Relaxed structures: Pnma Co2Si(100) on Im-3m W(110)

3 cells of Co2Si(100) on 11 of W(110), with [011] along [1-12]; the film is strained by +3.3% and −2.0% in the plane and −0.3% along its normal. The learned potential PET-MAD placed the film on the substrate, for up to three pairs of terminations. DFT then relaxed up to 6 Å on each side of the interface, with the rest of the substrate held and the rest of the film rigid, and the same atoms of each slab alone.

The interface (60 Co, 30 Si and 66 W atoms), relaxed in r2SCAN+rVV10:
156
Lattice="0 7.7376 0 -10.0307 -2.5792 0 0 0 38.4" pbc="T T F"
W -9.118 -1.287 7.342
W -6.382 -1.287 7.342
W -7.294 1.292 7.342
W -4.559 1.292 7.342
W -1.823 1.292 7.342
W -8.206 3.872 7.342
W -5.47 3.872 7.342
W -2.735 3.871 7.342
W 0.001 3.871 7.342
W -3.647 6.451 7.342
W -0.911 6.451 7.342
W -10.03 -2.578 9.493
W -8.206 0.001 9.493
W -5.47 0.001 9.493
W -2.734 0.001 9.493
W -9.118 2.58 9.493
W -6.382 2.58 9.493
W -3.646 2.58 9.493
W -0.911 2.58 9.493
W -7.294 5.16 9.493
W -4.558 5.16 9.493
W -1.823 5.16 9.493
W -9.119 -1.29 11.721
W -6.383 -1.29 11.721
W -7.295 1.29 11.721
W -4.559 1.29 11.721
W -1.824 1.29 11.721
W -8.207 3.869 11.721
W -5.471 3.869 11.721
W -2.736 3.869 11.721
W 0 3.869 11.721
W -3.647 6.448 11.721
W -0.912 6.448 11.721
W -3.646 2.58 13.944
W -0.9 2.58 13.946
W -4.563 5.163 13.944
W -1.821 5.163 13.943
W -10.023 -2.57 13.951
W -8.204 0.004 13.961
W -5.479 0.003 13.955
W -2.736 0.007 13.951
W -9.116 2.59 13.955
W -6.381 2.576 13.955
W -7.292 5.162 13.957
W -2.728 3.874 16.132
W -9.1 -1.277 16.202
W -6.388 -1.29 16.194
W -10.02 1.313 16.169
W -7.295 1.293 16.226
W -4.562 1.281 16.204
W -1.807 1.3 16.175
W -5.469 3.849 16.166
W -8.204 3.881 16.196
W -3.653 6.462 16.165
W -0.925 6.486 16.187
W -3.569 2.618 18.34
W -4.545 5.141 18.342
W -5.495 -0.088 18.436
W -2.74 0.03 18.431
W -9.256 2.673 18.362
W -0.861 2.661 18.361
W -7.224 5.104 18.419
W -1.903 5.161 18.358
W -10.006 -2.473 18.459
W -8.185 0.026 18.523
W -6.337 2.55 18.464
Co -4.358 1.123 20.117
Co -1.207 6.583 20.109
Co -7.979 1.958 20.156
Co -1.835 1.938 20.332
Co -4.936 3.744 20.297
Co -8.345 -1.959 20.364
Co -3.709 6.093 20.514
Co -0.472 4.24 20.559
Si -5.939 5.78 20.888
Co -7.006 -0.018 20.96
Si -2.684 4.104 20.951
Si -9.26 3.691 21.051
Si -9.351 -0.119 21.226
Si -2.67 0.162 21.317
Si -6.004 1.997 21.298
Co -7.099 3.937 21.63
Co -0.356 0.478 21.784
Co -3.664 2.345 21.99
Co -4.862 0.049 22.319
Co -1.597 5.992 22.308
Co -8.304 1.772 22.391
Co -1.26 2.691 22.607
Co -4.703 4.5 22.594
Co -7.955 -1.612 22.678
Co -9.151 3.973 23.334
Si -6.908 0.302 23.457
Co -2.453 0.572 23.461
Co -5.786 2.317 23.453
Si -0.27 4.564 23.498
Si -3.586 6.3 23.471
Si -6.928 4.214 23.872
Si -0.21 0.717 23.981
Co -9.138 0.127 24.096
Co -2.506 4.406 24.061
Co -5.817 6.177 24.117
Si -3.587 2.426 24.153
Co -7.971 2.233 24.748
Co -1.287 6.487 24.728
Co -4.652 0.477 24.752
Co -8.213 -2.033 25.084
Co -1.489 2.286 25.078
Co -4.896 4.04 25.073
Co -7.042 0.08 25.754
Co -0.355 4.379 25.754
Co -3.698 6.098 25.754
Si -2.578 0.344 25.878
Si -5.921 2.064 25.878
Si -9.265 3.783 25.878
Si -9.263 -0.083 26.347
Si -2.576 4.216 26.347
Si -5.92 5.935 26.347
Co -0.353 0.501 26.502
Co -3.696 2.22 26.502
Co -7.04 3.939 26.502
Co -4.866 0.159 27.14
Co -8.21 1.878 27.14
Co -1.522 6.177 27.14
Co -7.986 -1.66 27.458
Co -1.299 2.639 27.458
Co -4.642 4.358 27.458
Si -6.926 0.3 28.158
Co -2.46 0.58 28.166
Co -5.803 2.3 28.166
Co -9.147 4.019 28.166
Si -0.239 4.599 28.158
Si -3.582 6.318 28.158
Co -9.15 0.141 28.75
Si -0.258 0.698 28.797
Si -3.601 2.418 28.797
Si -6.945 4.137 28.797
Co -2.463 4.44 28.75
Co -5.806 6.16 28.75
Co -4.676 0.463 29.59
Co -8.02 2.182 29.59
Co -1.332 6.481 29.59
Co -8.172 -1.931 29.879
Co -1.485 2.367 29.879
Co -4.829 4.087 29.879
Co -7.04 0.082 30.358
Co -0.353 4.381 30.358
Co -3.697 6.1 30.358
Si -2.567 0.392 30.566
Si -5.911 2.112 30.566
Si -9.255 3.831 30.566
Si -9.261 -0.074 30.973
Si -2.573 4.224 30.973
Si -5.917 5.944 30.973
Co -0.337 0.559 31.107
Co -3.68 2.278 31.107
Co -7.024 3.998 31.107

The strained slab of Pnma Co2Si(100) alone (60 Co and 30 Si atoms), relaxed in r2SCAN+rVV10:
90
Lattice="0 7.7376 0 -10.0307 -2.5792 0 0 0 24" pbc="T T F"
Co -4.724 0.304 6.52
Co -8.067 2.024 6.52
Co -1.38 6.322 6.52
Co -8.113 -1.916 6.727
Co -1.426 2.382 6.726
Co -4.77 4.103 6.727
Si -2.503 0.438 7.244
Si -5.847 2.158 7.245
Si -9.191 3.876 7.245
Si -9.236 -0.066 7.436
Si -2.549 4.233 7.433
Si -5.892 5.953 7.434
Co -6.972 0.162 7.585
Co -0.284 4.46 7.585
Co -3.628 6.18 7.585
Co -0.325 0.518 7.998
Co -3.668 2.238 7.998
Co -7.012 3.958 7.999
Co -4.85 0.162 8.76
Co -8.193 1.881 8.761
Co -1.506 6.179 8.76
Co -7.966 -1.615 9.003
Co -1.279 2.684 9.003
Co -4.622 4.404 9.003
Co -2.446 0.583 9.634
Co -5.79 2.303 9.634
Co -9.133 4.022 9.635
Si -6.912 0.31 9.864
Si -0.225 4.609 9.864
Si -3.569 6.328 9.864
Si -0.221 0.747 10.241
Si -3.564 2.466 10.241
Si -6.908 4.186 10.242
Co -9.141 0.143 10.425
Co -2.454 4.442 10.426
Co -5.797 6.161 10.425
Co -4.611 0.536 11.082
Co -7.955 2.256 11.082
Co -1.268 6.554 11.082
Co -8.221 -2.034 11.399
Co -1.534 2.265 11.399
Co -4.877 3.984 11.399
Co -7.043 0.081 12.086
Co -0.356 4.379 12.086
Co -3.7 6.099 12.086
Si -2.579 0.345 12.209
Si -5.923 2.065 12.209
Si -9.266 3.784 12.209
Si -9.265 -0.082 12.678
Si -2.578 4.216 12.678
Si -5.921 5.936 12.678
Co -0.354 0.501 12.834
Co -3.698 2.221 12.834
Co -7.041 3.94 12.834
Co -4.867 0.159 13.471
Co -8.211 1.879 13.471
Co -1.524 6.177 13.471
Co -7.987 -1.659 13.79
Co -1.3 2.639 13.79
Co -4.644 4.359 13.79
Si -6.927 0.301 14.49
Co -2.461 0.581 14.498
Co -5.805 2.3 14.498
Co -9.148 4.02 14.498
Si -0.24 4.599 14.49
Si -3.584 6.319 14.49
Co -9.151 0.142 15.082
Si -0.259 0.699 15.129
Si -3.603 2.419 15.129
Si -6.946 4.138 15.129
Co -2.464 4.441 15.082
Co -5.808 6.16 15.082
Co -4.677 0.464 15.922
Co -8.021 2.183 15.922
Co -1.334 6.482 15.922
Co -8.174 -1.931 16.211
Co -1.486 2.368 16.211
Co -4.83 4.088 16.211
Co -7.042 0.083 16.69
Co -0.355 4.381 16.69
Co -3.698 6.101 16.69
Si -2.569 0.393 16.897
Si -5.912 2.112 16.897
Si -9.256 3.832 16.897
Si -9.262 -0.073 17.304
Si -2.575 4.225 17.304
Si -5.918 5.945 17.304
Co -0.338 0.56 17.439
Co -3.682 2.279 17.439
Co -7.025 3.999 17.439

The interface (60 Co, 30 Si and 66 W atoms), relaxed in r2SCAN+rVV10:
156
Lattice="0 7.7376 0 -10.0307 -2.5792 0 0 0 38.4" pbc="T T F"
W -9.118 -1.287 7.248
W -6.382 -1.287 7.248
W -7.294 1.292 7.248
W -4.559 1.292 7.248
W -1.823 1.292 7.248
W -8.206 3.872 7.248
W -5.47 3.872 7.248
W -2.735 3.871 7.248
W 0.001 3.871 7.248
W -3.647 6.451 7.248
W -0.911 6.451 7.248
W -10.03 -2.578 9.399
W -8.206 0.001 9.399
W -5.47 0.001 9.399
W -2.734 0.001 9.399
W -9.118 2.58 9.399
W -6.382 2.58 9.399
W -3.646 2.58 9.399
W -0.911 2.58 9.399
W -7.294 5.16 9.399
W -4.558 5.16 9.399
W -1.823 5.16 9.399
W -9.119 -1.29 11.627
W -6.383 -1.29 11.627
W -7.295 1.29 11.627
W -4.559 1.29 11.627
W -1.824 1.29 11.627
W -8.207 3.869 11.627
W -5.471 3.869 11.627
W -2.736 3.869 11.627
W 0 3.869 11.627
W -3.647 6.448 11.627
W -0.912 6.448 11.627
W -8.208 -0.003 13.858
W -5.47 0.001 13.859
W -2.74 0.001 13.863
W -0.002 0 13.851
W -9.12 2.574 13.854
W -6.379 2.58 13.856
W -3.647 2.58 13.867
W -0.917 2.576 13.861
W -7.292 5.162 13.859
W -4.561 5.161 13.863
W -1.829 5.154 13.854
W -9.124 -1.299 16.076
W -6.389 -1.287 16.114
W -7.3 1.281 16.063
W -4.559 1.29 16.126
W -1.821 1.305 16.11
W -0.01 3.846 16.098
W -8.197 3.871 16.085
W -5.467 3.896 16.08
W -2.747 3.856 16.099
W -0.91 6.422 16.051
W -3.653 6.459 16.095
W -6.372 2.636 18.21
W -9.997 5.1 18.231
W -1.832 5.126 18.238
W -8.274 -0.018 18.288
W -5.573 0.016 18.34
W -2.631 -0.008 18.266
W -9.114 2.505 18.278
W -0.942 2.545 18.449
W -3.689 2.609 18.397
W -7.284 5.199 18.4
W -4.535 5.198 18.36
Co -7.26 1.567 20.032
Co -0.612 6.149 20.024
Co -3.981 -0.031 20.091
Co -5.966 3.841 20.347
Co -9.315 -2.063 20.417
Co -2.676 2.033 20.529
Si -8.238 3.689 20.591
Si -1.637 4.026 20.597
Si -5.138 5.867 20.732
Si -8.236 -0.241 20.841
Si -4.954 1.939 20.845
Si -1.538 0.236 20.997
Co -2.8 5.936 21.135
Co -9.406 1.777 21.197
Co -6.032 0.059 21.462
Co -0.48 2.244 21.791
Co -3.857 3.907 21.793
Co -7.189 5.605 21.802
Co -6.966 2.296 22.23
Co -0.143 6.547 22.247
Co -3.558 0.473 22.3
Co -1.396 4.435 22.83
Co -4.752 6.114 22.927
Si -9.198 -1.84 23.011
Co -8.08 0.148 22.983
Si -2.514 2.441 22.984
Si -5.869 4.13 22.991
Si -2.51 6.306 23.411
Si -9.213 2.039 23.453
Si -5.854 0.281 23.626
Co -1.392 0.544 23.609
Co -4.752 2.254 23.605
Co -8.097 4.003 23.667
Co -0.247 2.651 24.23
Co -3.56 4.342 24.223
Co -6.929 -1.687 24.254
Co -3.8 0.092 24.649
Co -7.177 1.851 24.635
Co -0.494 6.123 24.618
Co -9.348 -2.097 25.273
Co -2.653 2.195 25.255
Co -5.991 3.919 25.267
Si -8.22 -0.118 25.397
Si -1.533 4.18 25.397
Si -4.877 5.9 25.397
Si -1.533 0.312 25.885
Si -4.877 2.031 25.885
Si -8.22 3.751 25.885
Co -5.997 0.047 26.008
Co -9.34 1.766 26.008
Co -2.653 6.065 26.008
Co -0.481 2.27 26.637
Co -3.825 3.99 26.637
Co -7.168 5.709 26.637
Co -3.595 0.465 27.003
Co -6.938 2.185 27.003
Co -0.251 6.484 27.003
Si -9.221 -1.873 27.698
Co -8.097 0.116 27.682
Si -2.534 2.425 27.698
Si -5.877 4.145 27.698
Co -1.41 4.415 27.682
Co -4.753 6.134 27.682
Si -5.86 0.295 28.267
Co -1.4 0.566 28.327
Si -9.204 2.015 28.267
Co -4.743 2.286 28.327
Co -8.087 4.005 28.327
Si -2.517 6.313 28.267
Co -6.927 -1.657 28.999
Co -0.24 2.642 28.999
Co -3.583 4.362 28.999
Co -3.791 0.165 29.448
Co -7.135 1.885 29.448
Co -0.448 6.183 29.448
Co -9.329 -2.097 29.928
Co -2.642 2.202 29.928
Co -5.985 3.921 29.928
Si -8.235 -0.137 30.332
Si -1.548 4.161 30.332
Si -4.891 5.881 30.332
Co -5.994 0.059 30.591
Si -1.528 0.305 30.601
Co -9.338 1.778 30.591
Si -4.871 2.025 30.601
Si -8.215 3.744 30.601
Co -2.651 6.077 30.591
Co -0.455 2.26 31.192
Co -3.799 3.98 31.192
Co -7.142 5.699 31.192

The strained slab of Pnma Co2Si(100) alone (60 Co and 30 Si atoms), relaxed in r2SCAN+rVV10:
90
Lattice="0 7.7376 0 -10.0307 -2.5792 0 0 0 25.6" pbc="T T F"
Co -3.82 0.091 7.24
Co -7.164 1.81 7.24
Co -0.477 6.109 7.24
Co -9.355 -2.135 7.82
Si -8.235 -0.15 7.804
Co -2.668 2.164 7.82
Co -6.011 3.883 7.82
Si -1.548 4.149 7.804
Si -4.891 5.868 7.804
Si -1.534 0.308 8.167
Si -4.877 2.027 8.167
Si -8.221 3.747 8.167
Co -5.987 0.06 8.485
Co -9.33 1.78 8.485
Co -2.643 6.078 8.485
Co -0.433 2.332 8.976
Co -3.777 4.051 8.976
Co -7.121 5.771 8.976
Co -3.596 0.468 9.441
Co -6.94 2.188 9.441
Co -0.252 6.486 9.441
Si -9.204 -1.86 10.14
Co -8.09 0.129 10.088
Si -2.517 2.438 10.14
Si -5.861 4.158 10.14
Co -1.403 4.427 10.088
Co -4.746 6.147 10.088
Si -5.871 0.279 10.711
Co -1.407 0.549 10.747
Si -9.215 1.998 10.711
Co -4.751 2.269 10.747
Co -8.095 3.988 10.747
Si -2.528 6.297 10.711
Co -6.932 -1.679 11.404
Co -0.245 2.62 11.404
Co -3.589 4.339 11.404
Co -3.831 0.103 11.808
Co -7.174 1.822 11.808
Co -0.487 6.121 11.808
Co -9.347 -2.113 12.415
Co -2.66 2.186 12.415
Co -6.004 3.906 12.415
Si -8.228 -0.127 12.56
Si -1.541 4.172 12.56
Si -4.884 5.891 12.56
Si -1.54 0.303 13.048
Si -4.884 2.023 13.048
Si -8.227 3.742 13.048
Co -6.004 0.038 13.171
Co -9.348 1.758 13.171
Co -2.66 6.056 13.171
Co -0.488 2.261 13.8
Co -3.832 3.981 13.8
Co -7.176 5.7 13.8
Co -3.602 0.457 14.167
Co -6.946 2.176 14.167
Co -0.259 6.475 14.167
Co -8.104 0.108 14.846
Co -1.417 4.406 14.846
Co -4.761 6.126 14.846
Si -9.228 -1.882 14.861
Si -2.541 2.417 14.861
Si -5.885 4.136 14.861
Si -5.867 0.287 15.43
Si -9.211 2.006 15.43
Si -2.524 6.305 15.43
Co -1.407 0.558 15.49
Co -4.75 2.277 15.49
Co -8.094 3.997 15.49
Co -6.934 -1.665 16.163
Co -0.247 2.634 16.163
Co -3.591 4.353 16.163
Co -3.799 0.157 16.611
Co -7.142 1.876 16.611
Co -0.455 6.175 16.611
Co -9.336 -2.105 17.091
Co -2.649 2.193 17.091
Co -5.992 3.913 17.091
Si -8.242 -0.146 17.496
Si -1.555 4.153 17.496
Si -4.899 5.872 17.496
Co -6.002 0.05 17.754
Si -1.535 0.297 17.764
Co -9.345 1.77 17.754
Si -4.879 2.016 17.764
Si -8.222 3.736 17.764
Co -2.658 6.068 17.754
Co -0.462 2.252 18.355
Co -3.806 3.971 18.355
Co -7.149 5.691 18.355

The interface (60 Co, 30 Si and 66 W atoms), relaxed in r2SCAN+rVV10:
156
Lattice="0 7.7376 0 -10.0307 -2.5792 0 0 0 38.4" pbc="T T F"
W -9.118 -1.287 7.3
W -6.382 -1.287 7.3
W -7.294 1.292 7.3
W -4.559 1.292 7.3
W -1.823 1.292 7.3
W -8.206 3.872 7.3
W -5.47 3.872 7.3
W -2.735 3.871 7.3
W 0.001 3.871 7.3
W -3.647 6.451 7.3
W -0.911 6.451 7.3
W -10.03 -2.578 9.451
W -8.206 0.001 9.451
W -5.47 0.001 9.451
W -2.734 0.001 9.451
W -9.118 2.58 9.451
W -6.382 2.58 9.451
W -3.646 2.58 9.451
W -0.911 2.58 9.451
W -7.294 5.16 9.451
W -4.558 5.16 9.451
W -1.823 5.16 9.451
W -9.119 -1.29 11.679
W -6.383 -1.29 11.679
W -7.295 1.29 11.679
W -4.559 1.29 11.679
W -1.824 1.29 11.679
W -8.207 3.869 11.679
W -5.471 3.869 11.679
W -2.736 3.869 11.679
W 0 3.869 11.679
W -3.647 6.448 11.679
W -0.912 6.448 11.679
W -8.208 -0.003 13.917
W -5.471 0.001 13.907
W -2.732 -0.004 13.9
W 0 0.001 13.908
W -9.114 2.575 13.912
W -6.388 2.585 13.904
W -3.647 2.581 13.906
W -0.908 2.588 13.917
W -7.298 5.16 13.912
W -4.56 5.153 13.911
W -1.817 5.157 13.918
W -7.289 1.281 16.132
W -4.564 1.294 16.096
W -1.8 1.316 16.105
W -8.207 3.882 16.134
W -3.658 6.419 16.117
W -0.9 6.43 16.135
W -9.123 -1.282 16.158
W -6.371 -1.294 16.155
W -10.027 1.287 16.186
W -5.464 3.89 16.157
W -2.741 3.874 16.184
W -2.734 0.018 18.172
W -5.423 0.007 18.316
W -3.653 2.54 18.335
W -6.364 2.59 18.291
W -8.181 -0.039 18.407
W -0.056 0.012 18.363
W -9.037 2.577 18.355
W -7.289 5.188 18.376
W -1.858 5.19 18.412
W -0.902 2.611 18.489
W -4.579 5.138 18.605
Co -3.454 -0.754 20.257
Co -6.722 1.112 20.26
Si -2.157 1.197 20.31
Co -0.181 5.359 20.34
Si -8.829 4.602 20.406
Si -5.218 3.076 20.45
Co -3.008 3.24 20.567
Co -9.931 -1.151 20.689
Si -5.683 -0.899 20.697
Si -8.969 0.919 20.691
Co -6.633 4.738 20.767
Si -2.293 5.268 20.957
Co -4.472 1.146 21.462
Co -7.903 2.819 21.53
Co -1.17 7.201 21.519
Co -7.658 -0.728 21.788
Co -0.911 3.591 21.838
Co -4.369 5.188 21.785
Co -2.15 1.56 22.543
Si -3.237 -0.47 22.622
Si -6.594 1.184 22.621
Co -5.584 3.196 22.647
Co -8.829 4.984 22.575
Si -9.921 2.983 22.7
Si -9.949 -0.879 23.041
Si -3.299 3.398 23.006
Si -6.609 5.138 23.097
Co -5.439 -0.65 23.18
Co -8.797 1.075 23.233
Co -2.137 5.382 23.244
Co -0.974 -0.245 23.9
Co -4.308 1.448 23.889
Co -7.713 3.177 23.927
Co -7.911 -1.066 24.222
Co -1.234 3.216 24.22
Co -4.572 4.927 24.225
Co -3.396 -0.717 24.876
Co -6.723 1.012 24.883
Co -0.06 5.308 24.918
Si -2.278 1.278 25.032
Si -5.621 2.99 25.046
Si -8.966 4.727 25.037
Si -5.62 -0.877 25.5
Si -8.964 0.842 25.5
Si -2.276 5.141 25.5
Co -0.053 1.437 25.623
Co -3.396 3.156 25.623
Co -6.74 4.876 25.623
Co -4.574 1.058 26.294
Co -7.917 2.778 26.294
Co -1.23 7.076 26.294
Co -7.659 -0.688 26.607
Co -0.972 3.61 26.607
Co -4.316 5.33 26.607
Co -2.16 1.496 27.269
Co -5.503 3.215 27.269
Co -8.847 4.935 27.269
Si -3.275 -0.485 27.427
Si -6.619 1.234 27.427
Si -9.962 2.954 27.427
Si -9.955 -0.905 27.827
Si -3.268 3.394 27.827
Si -6.612 5.114 27.827
Co -5.49 -0.633 28.074
Co -8.834 1.086 28.074
Co -2.147 5.385 28.074
Co -0.965 -0.239 28.685
Co -4.309 1.48 28.685
Co -7.652 3.199 28.685
Co -7.905 -1.081 28.928
Co -1.218 3.218 28.928
Co -4.562 4.938 28.928
Co -3.372 -0.697 29.689
Co -6.716 1.022 29.689
Co -0.029 5.321 29.689
Co -10.009 -1.05 30.141
Co -3.322 3.248 30.141
Co -6.665 4.968 30.141
Si -2.254 1.281 30.189
Si -5.598 3 30.189
Si -8.941 4.72 30.189
Si -5.545 -0.767 30.434
Si -8.888 0.953 30.434
Si -2.201 5.251 30.434
Co -4.458 1.177 30.945
Co -7.801 2.897 30.945
Co -1.114 7.195 30.945
Co -7.776 -0.927 31.142
Co -1.089 3.372 31.142
Co -4.432 5.091 31.142

The strained slab of Pnma Co2Si(100) alone (60 Co and 30 Si atoms), relaxed in r2SCAN+rVV10:
90
Lattice="0 7.7376 0 -10.0307 -2.5792 0 0 0 24" pbc="T T F"
Co -3.372 -0.674 6.558
Co -6.715 1.045 6.558
Co -0.028 5.344 6.558
Si -2.281 1.263 6.688
Si -5.624 2.983 6.688
Si -8.968 4.702 6.688
Si -5.6 -0.84 7.056
Si -8.943 0.88 7.056
Si -2.256 5.178 7.056
Co -0.046 1.439 7.305
Co -3.39 3.158 7.305
Co -6.733 4.878 7.305
Co -4.518 1.141 7.793
Co -7.862 2.861 7.793
Co -1.175 7.159 7.793
Co -7.71 -0.764 8.072
Co -1.023 3.534 8.072
Co -4.367 5.254 8.072
Si -3.291 -0.521 8.858
Si -6.635 1.198 8.858
Co -2.16 1.496 8.914
Si -9.978 2.918 8.858
Co -5.504 3.216 8.913
Co -8.847 4.935 8.913
Si -9.956 -0.911 9.488
Co -5.495 -0.638 9.495
Co -8.839 1.082 9.495
Si -3.269 3.388 9.487
Si -6.612 5.108 9.487
Co -2.152 5.38 9.495
Co -4.331 1.429 10.199
Co -7.674 3.148 10.199
Co -0.987 7.447 10.199
Co -7.894 -1.053 10.526
Co -1.207 3.246 10.526
Co -4.551 4.965 10.526
Co -3.382 -0.704 11.162
Co -6.725 1.015 11.162
Co -0.038 5.314 11.162
Si -2.27 1.279 11.333
Si -5.614 2.999 11.333
Si -8.957 4.718 11.333
Si -5.609 -0.868 11.793
Si -8.953 0.851 11.793
Si -2.266 5.15 11.793
Co -0.042 1.446 11.916
Co -3.386 3.165 11.916
Co -6.729 4.885 11.916
Co -4.563 1.067 12.587
Co -7.907 2.787 12.587
Co -1.22 7.085 12.587
Co -7.649 -0.679 12.9
Co -0.961 3.619 12.9
Co -4.305 5.339 12.9
Co -2.149 1.505 13.562
Co -5.493 3.224 13.562
Co -8.836 4.944 13.562
Si -3.264 -0.476 13.72
Si -6.608 1.244 13.72
Si -9.952 2.963 13.72
Si -9.945 -0.895 14.12
Si -3.258 3.403 14.12
Si -6.601 5.123 14.12
Co -5.48 -0.624 14.367
Co -8.823 1.095 14.367
Co -2.136 5.394 14.367
Co -0.954 -0.23 14.978
Co -4.298 1.489 14.978
Co -7.641 3.209 14.978
Co -7.895 -1.071 15.222
Co -1.207 3.227 15.222
Co -4.551 4.947 15.222
Co -3.362 -0.688 15.982
Co -6.705 1.032 15.982
Co -0.018 5.33 15.982
Co -9.998 -1.041 16.434
Co -3.311 3.258 16.434
Co -6.655 4.977 16.434
Si -2.244 1.29 16.482
Si -5.587 3.01 16.482
Si -8.931 4.729 16.482
Si -5.534 -0.758 16.727
Si -8.878 0.962 16.727
Si -2.191 5.26 16.727
Co -4.447 1.187 17.239
Co -7.791 2.906 17.239
Co -1.104 7.205 17.239
Co -7.765 -0.917 17.436
Co -1.078 3.381 17.436
Co -4.422 5.101 17.436
